Relaxed structures: P42/mnm ZnF2(100) on F-43m SiGe(110)

3 cells of ZnF2(100) on 2 of SiGe(110), with [01-1] along [001]; the film is strained by +1.9% and −3.6% in the plane and +1.4% along its normal. The learned potential PET-MAD placed the film on the substrate, for up to three pairs of terminations. DFT then relaxed up to 6 Å on each side of the interface, with the rest of the substrate held and the rest of the film rigid, and the same atoms of each slab alone.

The interface (48 F, 24 Ge, 4 H, 24 Si and 24 Zn atoms), relaxed in r2SCAN+rVV10:
124
Lattice="0 5.5305 0 -7.8213 0 0 0 0 56" pbc="T T F"
H -5.859 3.64 6.625
H -1.949 3.64 6.625
H -7.807 0.519 6.655
H -3.897 0.519 6.655
Si -7.814 1.399 7.862
Si -3.903 1.399 7.862
Ge -5.858 2.748 7.878
Ge -1.948 2.748 7.878
Ge -7.814 0.002 9.798
Ge -3.903 0.002 9.798
Si -5.86 4.153 9.797
Si -1.95 4.153 9.797
Si -7.819 1.384 11.75
Si -3.908 1.384 11.75
Ge -5.862 2.767 11.752
Ge -1.952 2.767 11.752
Ge -3.911 0 13.706
Ge 0 0 13.706
Si -5.866 4.148 13.706
Si -1.955 4.148 13.706
Si -3.911 1.383 15.661
Si 0 1.383 15.661
Ge -5.866 2.765 15.661
Ge -1.955 2.765 15.661
Ge -3.911 0 17.617
Ge 0 0 17.617
Si -5.866 4.148 17.617
Si -1.955 4.148 17.617
Si -3.911 1.383 19.572
Si 0 1.383 19.572
Ge -5.866 2.765 19.572
Ge -1.955 2.765 19.572
Ge -3.911 0 21.527
Ge 0 0 21.527
Si -5.866 4.148 21.527
Si -1.955 4.148 21.527
Si -3.911 1.383 23.483
Si 0 1.383 23.483
Ge -5.866 2.765 23.483
Ge -1.955 2.765 23.483
Si -5.867 4.193 25.395
Ge -0.039 5.527 25.447
Si -1.965 4.108 25.468
Ge -3.879 5.529 25.451
Ge -5.839 2.691 27.222
Si -3.906 1.366 27.42
Si -0.022 1.437 27.382
Ge -1.978 2.813 27.501
Si -5.813 4.076 29.082
Ge -7.796 5.359 29.134
Ge -4.016 0.078 29.423
Si -2.074 4.263 29.442
F -5.967 3.123 30.437
F -6.958 0.411 30.76
F -1.191 1.762 31.099
Zn -1.964 3.547 31.639
Zn -4.369 0.33 31.776
Zn -7.25 1.998 31.899
F -0.135 3.714 32.611
F -5.39 1.788 32.664
F -2.741 5.335 32.777
F -5.328 4.587 33.089
F -2.796 2.63 33.165
F -0.078 0.941 33.442
Zn -4.566 2.946 34.108
Zn -7.142 4.748 34.118
Zn -1.978 0.984 34.17
F -3.819 1.247 35.029
F -6.394 3.074 35
F -1.158 4.86 35.052
F -6.382 0.288 35.615
F -1.208 2.12 35.622
F -3.785 4.012 35.567
Zn -4.564 0.124 36.5
Zn -7.171 1.967 36.5
Zn -1.957 3.811 36.5
F -5.349 1.783 37.42
F -0.135 3.627 37.42
F -2.742 5.47 37.42
F -0.136 0.863 37.955
F -2.744 2.707 37.955
F -5.351 4.55 37.955
Zn -1.959 1.046 38.874
Zn -4.566 2.89 38.874
Zn -7.173 4.734 38.874
F -3.779 1.231 39.793
F -6.386 3.075 39.793
F -1.172 4.918 39.793
F -6.385 0.308 40.328
F -1.171 2.152 40.328
F -3.778 3.995 40.328
Zn -4.564 0.124 41.248
Zn -7.171 1.967 41.248
Zn -1.957 3.811 41.248
F -5.349 1.783 42.168
F -0.135 3.627 42.168
F -2.742 5.47 42.168
F -0.136 0.863 42.703
F -2.744 2.707 42.703
F -5.351 4.55 42.703
Zn -1.959 1.046 43.623
Zn -4.566 2.89 43.623
Zn -7.173 4.734 43.623
F -3.796 1.214 44.51
F -6.403 3.058 44.51
F -1.189 4.901 44.51
F -6.404 0.287 45.105
F -1.19 2.13 45.105
F -3.797 3.974 45.105
Zn -4.563 0.124 45.989
Zn -7.17 1.967 45.989
Zn -1.956 3.811 45.989
F -5.303 1.842 46.842
F -0.088 3.685 46.842
F -2.695 5.529 46.842
F -0.066 0.96 47.539
F -2.673 2.803 47.539
F -5.28 4.647 47.539
Zn -1.986 1.006 48.396
Zn -4.593 2.849 48.396
Zn -7.2 4.693 48.396
F -3.635 1.439 49.336
F -6.242 3.283 49.336
F -1.028 5.126 49.336

The strained slab of P42/mnm ZnF2(100) alone (48 F and 24 Zn atoms), relaxed in r2SCAN+rVV10:
72
Lattice="0 5.5305 0 -7.8213 0 0 0 0 32" pbc="T T F"
F -6.255 0.512 6.735
F -1.04 2.355 6.735
F -3.647 4.199 6.735
Zn -4.611 0.072 7.675
Zn -7.218 1.915 7.676
Zn -2.004 3.759 7.675
F -2.675 0.046 8.516
F -5.282 1.889 8.516
F -0.069 3.732 8.517
F -0.103 0.919 9.228
F -2.71 2.763 9.227
F -5.317 4.607 9.228
Zn -1.974 1.038 10.075
Zn -4.581 2.882 10.075
Zn -7.188 4.725 10.076
F -3.82 1.195 10.956
F -6.426 3.038 10.956
F -1.212 4.882 10.956
F -6.426 0.276 11.558
F -1.212 2.119 11.558
F -3.819 3.963 11.558
Zn -4.585 0.115 12.442
Zn -7.192 1.958 12.442
Zn -1.978 3.801 12.442
F -5.37 1.774 13.362
F -0.156 3.617 13.362
F -2.763 5.461 13.362
F -0.157 0.854 13.897
F -2.764 2.697 13.897
F -5.371 4.541 13.897
Zn -1.979 1.037 14.816
Zn -4.586 2.881 14.816
Zn -7.193 4.724 14.816
F -3.8 1.222 15.735
F -6.407 3.065 15.735
F -1.193 4.909 15.735
F -6.406 0.299 16.27
F -1.192 2.142 16.27
F -3.799 3.986 16.27
Zn -4.585 0.115 17.19
Zn -7.192 1.958 17.19
Zn -1.978 3.801 17.19
F -5.37 1.774 18.11
F -0.156 3.617 18.11
F -2.763 5.461 18.11
F -0.157 0.854 18.645
F -2.764 2.697 18.645
F -5.371 4.541 18.645
Zn -1.979 1.037 19.564
Zn -4.586 2.881 19.564
Zn -7.193 4.724 19.564
F -3.816 1.205 20.452
F -6.423 3.048 20.452
F -1.209 4.891 20.452
F -6.425 0.277 21.047
F -1.21 2.121 21.047
F -3.818 3.964 21.047
Zn -4.583 0.115 21.931
Zn -7.191 1.958 21.931
Zn -1.976 3.802 21.931
F -5.323 1.832 22.784
F -0.109 3.676 22.784
F -2.716 5.519 22.784
F -0.086 0.95 23.481
F -2.693 2.794 23.481
F -5.3 4.638 23.481
Zn -2.006 0.996 24.338
Zn -4.613 2.84 24.338
Zn -7.22 4.683 24.338
F -3.655 1.43 25.277
F -6.262 3.273 25.277
F -1.048 5.117 25.277
